Relaxed crystal structures

La12Ir5OsO36 (P-1), relaxed in r2SCAN:
{"group": "P-1", "cell": {"a": 8.382, "b": 12.617, "c": 7.658, "alpha": 94.34, "beta": 86.67, "gamma": 101.21}, "sites": [["Os", "1a", 0, 0, 0], ["Ir", "2i", 0.3336, 0.6657, 0], ["Ir", "1f", 0.5, 0, 0.5], ["Ir", "2i", 0.8339, 0.668, 0.5008], ["La", "2i", 0.2418, 0.8523, 0.7489], ["La", "2i", 0.5738, 0.5193, 0.7451], ["La", "2i", 0.9027, 0.1856, 0.7446], ["La", "2i", 0.7132, 0.8773, 0.7534], ["La", "2i", 0.0498, 0.542, 0.7532], ["La", "2i", 0.383, 0.2099, 0.7535], ["O", "2i", 0.9918, 0.0587, 0.2339], ["O", "2i", 0.8666, 0.8681, 0.0662], ["O", "2i", 0.1991, 0.9501, 0.0501], ["O", "2i", 0.3253, 0.7225, 0.2395], ["O", "2i", 0.6573, 0.3909, 0.239], ["O", "2i", 0.1988, 0.5306, 0.064], ["O", "2i", 0.5318, 0.1986, 0.0638], ["O", "2i", 0.5308, 0.6164, 0.0468], ["O", "2i", 0.8633, 0.2842, 0.0462], ["O", "2i", 0.5703, 0.9743, 0.2604], ["O", "2i", 0.9074, 0.642, 0.2622], ["O", "2i", 0.2402, 0.3063, 0.2606], ["O", "2i", 0.2745, 0.9552, 0.4392], ["O", "2i", 0.6096, 0.6221, 0.436], ["O", "2i", 0.9418, 0.2875, 0.4345], ["O", "2i", 0.5001, 0.149, 0.4532], ["O", "2i", 0.8332, 0.8162, 0.4521], ["O", "2i", 0.1657, 0.481, 0.4518]]}

La12AgIr5O36 (P-1), relaxed in r2SCAN:
{"group": "P-1", "cell": {"a": 8.338, "b": 12.631, "c": 7.665, "alpha": 94.32, "beta": 86.9, "gamma": 100.85}, "sites": [["Ag", "1a", 0, 0, 0], ["Ir", "2i", 0.3306, 0.6682, 0.0007], ["Ir", "1f", 0.5, 0, 0.5], ["Ir", "2i", 0.8325, 0.6665, 0.4996], ["La", "2i", 0.2332, 0.8571, 0.7468], ["La", "2i", 0.5728, 0.5186, 0.7472], ["La", "2i", 0.9143, 0.1794, 0.7495], ["La", "2i", 0.719, 0.8781, 0.7582], ["La", "2i", 0.0486, 0.5425, 0.7536], ["La", "2i", 0.3831, 0.2078, 0.7551], ["O", "2i", 0.9927, 0.0501, 0.2524], ["O", "2i", 0.8593, 0.8576, 0.0589], ["O", "2i", 0.2056, 0.9494, 0.0447], ["O", "2i", 0.3199, 0.7257, 0.2366], ["O", "2i", 0.6586, 0.3916, 0.236], ["O", "2i", 0.1984, 0.5327, 0.0653], ["O", "2i", 0.5364, 0.1989, 0.064], ["O", "2i", 0.5293, 0.6178, 0.0488], ["O", "2i", 0.8673, 0.2841, 0.0501], ["O", "2i", 0.5672, 0.9748, 0.2604], ["O", "2i", 0.9049, 0.6421, 0.2618], ["O", "2i", 0.241, 0.3097, 0.2629], ["O", "2i", 0.2746, 0.9557, 0.4394], ["O", "2i", 0.608, 0.6219, 0.4351], ["O", "2i", 0.9448, 0.2899, 0.435], ["O", "2i", 0.4992, 0.148, 0.4537], ["O", "2i", 0.8313, 0.8148, 0.4539], ["O", "2i", 0.167, 0.4825, 0.454]]}

La12UIr5O36 (P-1), relaxed in r2SCAN:
{"group": "P-1", "cell": {"a": 8.387, "b": 12.76, "c": 7.796, "alpha": 93.99, "beta": 86.45, "gamma": 101.86}, "sites": [["U", "1a", 0, 0, 0], ["Ir", "2i", 0.3361, 0.6643, -0.0027], ["Ir", "1f", 0.5, 0, 0.5], ["Ir", "2i", 0.8331, 0.6631, 0.4983], ["La", "2i", 0.2446, 0.8447, 0.7413], ["La", "2i", 0.5707, 0.517, 0.7475], ["La", "2i", 0.8984, 0.1923, 0.7438], ["La", "2i", 0.7128, 0.8692, 0.7379], ["La", "2i", 0.0475, 0.543, 0.7526], ["La", "2i", 0.3803, 0.2079, 0.7546], ["O", "2i", 0.9901, 0.0741, 0.2416], ["O", "2i", 0.867, 0.8538, 0.084], ["O", "2i", 0.207, 0.9522, 0.0601], ["O", "2i", 0.329, 0.721, 0.2325], ["O", "2i", 0.6581, 0.3922, 0.2373], ["O", "2i", 0.2006, 0.5307, 0.065], ["O", "2i", 0.5292, 0.2012, 0.0713], ["O", "2i", 0.5323, 0.6162, 0.0434], ["O", "2i", 0.8605, 0.2861, 0.047], ["O", "2i", 0.5802, 0.9777, 0.2673], ["O", "2i", 0.9117, 0.6372, 0.2662], ["O", "2i", 0.243, 0.3114, 0.2679], ["O", "2i", 0.2776, 0.9545, 0.4333], ["O", "2i", 0.61, 0.6203, 0.4319], ["O", "2i", 0.9415, 0.2922, 0.4356], ["O", "2i", 0.5002, 0.1488, 0.4573], ["O", "2i", 0.834, 0.8101, 0.4509], ["O", "2i", 0.1685, 0.4834, 0.4515]]}

La12PuIr5O36 (P-1), relaxed in r2SCAN:
{"group": "P-1", "cell": {"a": 8.422, "b": 12.663, "c": 7.719, "alpha": 93.84, "beta": 86.4, "gamma": 101.39}, "sites": [["Pu", "1a", 0, 0, 0], ["Ir", "2i", 0.3352, 0.6646, 0.9952], ["Ir", "1f", 0.5, 0, 0.5], ["Ir", "2i", 0.8315, 0.6651, 0.4983], ["La", "2i", 0.2475, 0.8452, 0.7335], ["La", "2i", 0.5728, 0.5178, 0.7467], ["La", "2i", 0.8961, 0.1916, 0.7384], ["La", "2i", 0.7075, 0.8758, 0.734], ["La", "2i", 0.0484, 0.5432, 0.7535], ["La", "2i", 0.3865, 0.2082, 0.7531], ["O", "2i", 0.9906, 0.0653, 0.2375], ["O", "2i", 0.8703, 0.8602, 0.0766], ["O", "2i", 0.2028, 0.9522, 0.0524], ["O", "2i", 0.3277, 0.7181, 0.2348], ["O", "2i", 0.6572, 0.3905, 0.2418], ["O", "2i", 0.1996, 0.5299, 0.0612], ["O", "2i", 0.5306, 0.1993, 0.0694], ["O", "2i", 0.5312, 0.6158, 0.0421], ["O", "2i", 0.8599, 0.2846, 0.0482], ["O", "2i", 0.5733, 0.9776, 0.264], ["O", "2i", 0.9107, 0.6385, 0.2643], ["O", "2i", 0.2448, 0.3075, 0.2673], ["O", "2i", 0.2685, 0.9496, 0.4364], ["O", "2i", 0.6103, 0.6203, 0.4313], ["O", "2i", 0.9436, 0.2901, 0.4356], ["O", "2i", 0.5029, 0.1549, 0.4601], ["O", "2i", 0.8326, 0.813, 0.4477], ["O", "2i", 0.1673, 0.4822, 0.4497]]}

La12PuW5O36 (P-1), relaxed in r2SCAN:
{"group": "P-1", "cell": {"a": 8.368, "b": 12.907, "c": 8.105, "alpha": 94.75, "beta": 86.2, "gamma": 103.71}, "sites": [["Pu", "1a", 0, 0, 0], ["W", "2i", 0.334, 0.6654, 0.9984], ["W", "1f", 0.5, 0, 0.5], ["W", "2i", 0.8312, 0.6638, 0.4987], ["La", "2i", 0.2352, 0.8424, 0.7515], ["La", "2i", 0.5641, 0.5133, 0.7588], ["La", "2i", 0.8965, 0.1845, 0.7521], ["La", "2i", 0.7049, 0.8674, 0.7344], ["La", "2i", 0.0395, 0.5392, 0.7435], ["La", "2i", 0.3718, 0.2047, 0.7441], ["O", "2i", 0.9998, 0.0795, 0.2255], ["O", "2i", 0.8748, 0.8544, 0.099], ["O", "2i", 0.2063, 0.9576, 0.0485], ["O", "2i", 0.3366, 0.7395, 0.2124], ["O", "2i", 0.6681, 0.4081, 0.2165], ["O", "2i", 0.208, 0.5357, 0.0891], ["O", "2i", 0.5403, 0.2045, 0.0937], ["O", "2i", 0.5318, 0.6242, 0.0443], ["O", "2i", 0.8639, 0.294, 0.049], ["O", "2i", 0.6017, 0.9779, 0.2864], ["O", "2i", 0.9317, 0.6403, 0.2851], ["O", "2i", 0.2657, 0.3121, 0.2855], ["O", "2i", 0.2853, 0.9608, 0.4089], ["O", "2i", 0.6167, 0.6258, 0.4093], ["O", "2i", 0.95, 0.2948, 0.4139], ["O", "2i", 0.5126, 0.1466, 0.4551], ["O", "2i", 0.8429, 0.8101, 0.4555], ["O", "2i", 0.1792, 0.4806, 0.4523]]}

La12CuIr5O36 (P-1), relaxed in r2SCAN:
{"group": "P-1", "cell": {"a": 8.301, "b": 12.574, "c": 7.644, "alpha": 94.12, "beta": 87.25, "gamma": 100.69}, "sites": [["Cu", "1a", 0, 0, 0], ["Ir", "2i", 0.3303, 0.6694, 0.0009], ["Ir", "1f", 0.5, 0, 0.5], ["Ir", "2i", 0.8326, 0.6678, 0.4999], ["La", "2i", 0.2291, 0.8599, 0.747], ["La", "2i", 0.5732, 0.5187, 0.7474], ["La", "2i", 0.9167, 0.176, 0.7527], ["La", "2i", 0.7208, 0.88, 0.7621], ["La", "2i", 0.0494, 0.5416, 0.7538], ["La", "2i", 0.3826, 0.2063, 0.7556], ["O", "2i", 0.9925, 0.0415, 0.2395], ["O", "2i", 0.8652, 0.8632, 0.0521], ["O", "2i", 0.1943, 0.9512, 0.0376], ["O", "2i", 0.3198, 0.7265, 0.2369], ["O", "2i", 0.6582, 0.3907, 0.236], ["O", "2i", 0.1983, 0.5328, 0.065], ["O", "2i", 0.5374, 0.1968, 0.0628], ["O", "2i", 0.5305, 0.6187, 0.0494], ["O", "2i", 0.8688, 0.2836, 0.0511], ["O", "2i", 0.5628, 0.9753, 0.2581], ["O", "2i", 0.9018, 0.6444, 0.2607], ["O", "2i", 0.239, 0.3091, 0.2615], ["O", "2i", 0.2718, 0.9569, 0.4412], ["O", "2i", 0.6068, 0.6235, 0.4364], ["O", "2i", 0.944, 0.29, 0.4354], ["O", "2i", 0.4988, 0.1484, 0.4555], ["O", "2i", 0.8327, 0.8173, 0.4554], ["O", "2i", 0.1672, 0.4822, 0.4548]]}

La16CuIr7O48 (P-1), relaxed in r2SCAN:
{"group": "P-1", "cell": {"a": 8.341, "b": 8.37, "c": 15.756, "alpha": 80.39, "beta": 100.12, "gamma": 81.28}, "sites": [["Cu", "1a", 0, 0, 0], ["Ir", "1e", 0.5, 0.5, 0], ["Ir", "2i", 0.2504, 0.7496, 0.4998], ["Ir", "2i", 0.6176, 0.8764, 0.248], ["Ir", "2i", 0.1253, 0.3729, 0.2505], ["La", "2i", 0.4999, 0.591, 0.3709], ["La", "2i", 0.9994, 0.0909, 0.3718], ["La", "2i", 0.7786, 0.3223, 0.8795], ["La", "2i", 0.2358, 0.858, 0.8751], ["La", "2i", 0.9626, 0.627, 0.3767], ["La", "2i", 0.4663, 0.1235, 0.3767], ["La", "2i", 0.2171, 0.3779, 0.8776], ["La", "2i", 0.7291, 0.8758, 0.8854], ["O", "2i", 0.0309, 0.0037, 0.1192], ["O", "2i", 0.9373, 0.7601, 0.0299], ["O", "2i", 0.2273, 0.9168, 0.0187], ["O", "2i", 0.5087, 0.534, 0.1153], ["O", "2i", 0.4509, 0.2865, 0.0319], ["O", "2i", 0.7359, 0.4106, 0.029], ["O", "2i", 0.2739, 0.7751, 0.6197], ["O", "2i", 0.7743, 0.2756, 0.6199], ["O", "2i", 0.2003, 0.5326, 0.5322], ["O", "2i", 0.7001, 0.0328, 0.5321], ["O", "2i", 0.4851, 0.6623, 0.5229], ["O", "2i", 0.9852, 0.1623, 0.5235], ["O", "2i", 0.6391, 0.8953, 0.1286], ["O", "2i", 0.1483, 0.4, 0.1321], ["O", "2i", 0.9014, 0.6493, 0.6299], ["O", "2i", 0.4012, 0.1486, 0.6307], ["O", "2i", 0.402, 0.8232, 0.2184], ["O", "2i", 0.9087, 0.3205, 0.2194], ["O", "2i", 0.6577, 0.5803, 0.7151], ["O", "2i", 0.1603, 0.076, 0.7199], ["O", "2i", 0.5331, 0.1081, 0.2256], ["O", "2i", 0.036, 0.6074, 0.229], ["O", "2i", 0.7899, 0.8618, 0.7269], ["O", "2i", 0.2915, 0.3595, 0.7268]]}

La16CuIr7O48 (P-1), relaxed in r2SCANh:
{"group": "P-1", "cell": {"a": 8.37, "b": 8.293, "c": 15.821, "alpha": 80.41, "beta": 100.15, "gamma": 81.28}, "sites": [["Cu", "1a", 0, 0, 0], ["Ir", "1e", 0.5, 0.5, 0], ["Ir", "2i", 0.2498, 0.7506, 0.4995], ["Ir", "2i", 0.6212, 0.8755, 0.2492], ["Ir", "2i", 0.1287, 0.3718, 0.2498], ["La", "2i", 0.4998, 0.5913, 0.3725], ["La", "2i", 0.9987, 0.0922, 0.3722], ["La", "2i", 0.7712, 0.3234, 0.8759], ["La", "2i", 0.2294, 0.8648, 0.8742], ["La", "2i", 0.9659, 0.6238, 0.3778], ["La", "2i", 0.4655, 0.1255, 0.3774], ["La", "2i", 0.2202, 0.3901, 0.8699], ["La", "2i", 0.724, 0.88, 0.8806], ["O", "2i", 0.0332, -0.0148, 0.1186], ["O", "2i", 0.937, 0.7418, 0.0256], ["O", "2i", 0.2236, 0.9242, 0.0173], ["O", "2i", 0.5075, 0.532, 0.1146], ["O", "2i", 0.4518, 0.2882, 0.0309], ["O", "2i", 0.7338, 0.409, 0.0294], ["O", "2i", 0.2737, 0.7765, 0.6186], ["O", "2i", 0.774, 0.2753, 0.6193], ["O", "2i", 0.2, 0.5321, 0.5316], ["O", "2i", 0.7006, 0.031, 0.5324], ["O", "2i", 0.4834, 0.6634, 0.5228], ["O", "2i", 0.984, 0.1629, 0.5233], ["O", "2i", 0.6462, 0.8889, 0.1308], ["O", "2i", 0.1515, 0.3988, 0.1312], ["O", "2i", 0.8974, 0.6503, 0.6314], ["O", "2i", 0.4025, 0.1458, 0.632], ["O", "2i", 0.405, 0.8233, 0.2171], ["O", "2i", 0.9112, 0.3172, 0.2186], ["O", "2i", 0.6568, 0.5767, 0.7171], ["O", "2i", 0.1587, 0.0778, 0.719], ["O", "2i", 0.5367, 0.1082, 0.2241], ["O", "2i", 0.0358, 0.6067, 0.2279], ["O", "2i", 0.7868, 0.8631, 0.7283], ["O", "2i", 0.2907, 0.3623, 0.7244]]}

La16MnIr7O48 (P-1), relaxed in r2SCAN:
{"group": "P-1", "cell": {"a": 8.335, "b": 8.356, "c": 15.766, "alpha": 80.23, "beta": 100.09, "gamma": 81.76}, "sites": [["Mn", "1a", 0, 0, 0], ["Ir", "1e", 0.5, 0.5, 0], ["Ir", "2i", 0.2503, 0.7497, 0.5], ["Ir", "2i", 0.6212, 0.8751, 0.2482], ["Ir", "2i", 0.1259, 0.3734, 0.2496], ["La", "2i", 0.5002, 0.591, 0.3718], ["La", "2i", 0.9996, 0.0911, 0.3724], ["La", "2i", 0.7679, 0.3274, 0.8779], ["La", "2i", 0.2374, 0.8543, 0.8758], ["La", "2i", 0.9645, 0.6259, 0.3765], ["La", "2i", 0.4677, 0.1226, 0.3766], ["La", "2i", 0.2132, 0.3737, 0.8793], ["La", "2i", 0.7265, 0.8793, 0.8823], ["O", "2i", 0.0275, 0.0169, 0.1181], ["O", "2i", 0.9446, 0.7834, 0.0301], ["O", "2i", 0.2285, 0.9127, 0.0211], ["O", "2i", 0.5151, 0.5321, 0.1161], ["O", "2i", 0.449, 0.2864, 0.032], ["O", "2i", 0.7356, 0.4133, 0.0269], ["O", "2i", 0.2723, 0.776, 0.6199], ["O", "2i", 0.7724, 0.2764, 0.6198], ["O", "2i", 0.1992, 0.5317, 0.5323], ["O", "2i", 0.6989, 0.0318, 0.532], ["O", "2i", 0.4851, 0.6632, 0.5237], ["O", "2i", 0.985, 0.163, 0.5238], ["O", "2i", 0.6425, 0.8946, 0.1284], ["O", "2i", 0.1475, 0.3995, 0.1304], ["O", "2i", 0.9003, 0.6482, 0.631], ["O", "2i", 0.3986, 0.1491, 0.6309], ["O", "2i", 0.404, 0.8223, 0.2187], ["O", "2i", 0.9086, 0.3226, 0.2186], ["O", "2i", 0.6569, 0.5776, 0.7174], ["O", "2i", 0.158, 0.0757, 0.7201], ["O", "2i", 0.5356, 0.1069, 0.2255], ["O", "2i", 0.0379, 0.6085, 0.2272], ["O", "2i", 0.7891, 0.8606, 0.7269], ["O", "2i", 0.2895, 0.3595, 0.7279]]}

La16FeIr7O48 (P-1), relaxed in r2SCAN:
{"group": "P-1", "cell": {"a": 8.333, "b": 8.334, "c": 15.787, "alpha": 80.18, "beta": 100.13, "gamma": 81.82}, "sites": [["Fe", "1a", 0, 0, 0], ["Ir", "1e", 0.5, 0.5, 0], ["Ir", "2i", 0.2506, 0.7499, 0.4997], ["Ir", "2i", 0.6217, 0.8754, 0.2479], ["Ir", "2i", 0.126, 0.3737, 0.2493], ["La", "2i", 0.5002, 0.5904, 0.3718], ["La", "2i", 0.9989, 0.0922, 0.3725], ["La", "2i", 0.7653, 0.3296, 0.8769], ["La", "2i", 0.2387, 0.8523, 0.8748], ["La", "2i", 0.9649, 0.6255, 0.3764], ["La", "2i", 0.4667, 0.1234, 0.3763], ["La", "2i", 0.2135, 0.3748, 0.8783], ["La", "2i", 0.7252, 0.8773, 0.8813], ["O", "2i", 0.0266, 0.0135, 0.1161], ["O", "2i", 0.9477, 0.7861, 0.0285], ["O", "2i", 0.2245, 0.9156, 0.0199], ["O", "2i", 0.5163, 0.5315, 0.1164], ["O", "2i", 0.4503, 0.2846, 0.0322], ["O", "2i", 0.7358, 0.4139, 0.0263], ["O", "2i", 0.2731, 0.7757, 0.6196], ["O", "2i", 0.7722, 0.2764, 0.6198], ["O", "2i", 0.1996, 0.5312, 0.5323], ["O", "2i", 0.6992, 0.0309, 0.5323], ["O", "2i", 0.4855, 0.6637, 0.5234], ["O", "2i", 0.9849, 0.1634, 0.5239], ["O", "2i", 0.6439, 0.895, 0.1281], ["O", "2i", 0.1475, 0.3997, 0.1295], ["O", "2i", 0.8992, 0.6478, 0.631], ["O", "2i", 0.3989, 0.1484, 0.6316], ["O", "2i", 0.4035, 0.8235, 0.2173], ["O", "2i", 0.9069, 0.3234, 0.218], ["O", "2i", 0.6557, 0.577, 0.7182], ["O", "2i", 0.1572, 0.0746, 0.7206], ["O", "2i", 0.5365, 0.1085, 0.2249], ["O", "2i", 0.038, 0.6095, 0.2267], ["O", "2i", 0.7899, 0.8613, 0.7279], ["O", "2i", 0.2897, 0.3601, 0.7283]]}
